Relaxed surfaces of RhZn2Ga (Cmme)

Miller indices refer to the conventional cell with roughly a = 5.2 Å, b = 8.2 Å, c = 5.2 Å. A slab's termination, or an adsorbate's site, needn't be the most stable one. Unless it was free, the lattice is the bulk crystal's, which may come from another functional.

A (011) slab (8 Ga, 8 Rh and 16 Zn atoms), relaxed in RPBE:
32
Lattice="5.2292 0 0 0 10.02 0 0 0 21.3733" pbc="T T F"
Ga 2.615 1 7.128
Ga 2.615 6.009 7.128
Zn 1.265 3.608 7.201
Zn 3.964 3.608 7.201
Zn 1.265 8.618 7.202
Zn 3.964 8.618 7.202
Rh 0 1.244 7.625
Rh 0 6.254 7.626
Rh 2.615 2.428 9.385
Rh 2.615 7.437 9.384
Zn 1.319 4.999 9.55
Zn 3.91 4.999 9.55
Zn 1.319 10.01 9.551
Zn 3.91 10.01 9.551
Ga 0 2.593 9.741
Ga 0 7.603 9.742
Ga 2.615 3.806 11.632
Ga 2.615 8.816 11.631
Zn 1.295 1.4 11.824
Zn 3.934 1.4 11.824
Zn 1.295 6.409 11.823
Zn 3.934 6.409 11.823
Rh 0 3.971 11.989
Rh 0 8.982 11.989
Rh 2.615 0.145 13.747
Rh 2.615 5.155 13.748
Ga 0 0.39 14.245
Zn 1.35 2.792 14.172
Zn 3.879 2.792 14.172
Ga 0 5.399 14.246
Zn 1.35 7.801 14.171
Zn 3.879 7.801 14.171

A (011) slab with H added as an adsorbate (8 Ga, 1 H, 8 Rh and 16 Zn atoms), relaxed in RPBE with the first 16 atoms held:
33
Lattice="5.2292 0 0 0 10.02 0 0 0 21.3733" pbc="T T F"
Ga 2.615 1 5.878
Ga 2.615 6.009 5.878
Zn 1.265 3.608 5.951
Zn 3.964 3.608 5.951
Zn 1.265 8.618 5.952
Zn 3.964 8.618 5.952
Rh 0 1.244 6.375
Rh 0 6.254 6.376
Rh 2.615 2.428 8.135
Rh 2.615 7.437 8.134
Zn 1.319 4.999 8.3
Zn 3.91 4.999 8.3
Zn 1.319 10.01 8.301
Zn 3.91 10.01 8.301
Ga 0 2.593 8.491
Ga 0 7.603 8.492
Ga 2.615 3.808 10.401
Ga 2.615 8.84 10.384
Zn 1.304 1.406 10.595
Zn 3.925 1.406 10.595
Zn 1.297 6.407 10.552
Zn 3.932 6.407 10.552
Rh 0 3.987 10.715
Rh 0 8.977 10.769
Rh 2.615 5.213 12.511
Rh 2.615 0.097 12.585
Ga 0 0.49 12.947
Zn 1.352 2.853 12.943
Zn 3.877 2.853 12.943
Zn 1.33 7.74 12.872
Zn 3.899 7.74 12.872
Ga 0 5.375 13.023
H 2.615 9.036 13.891
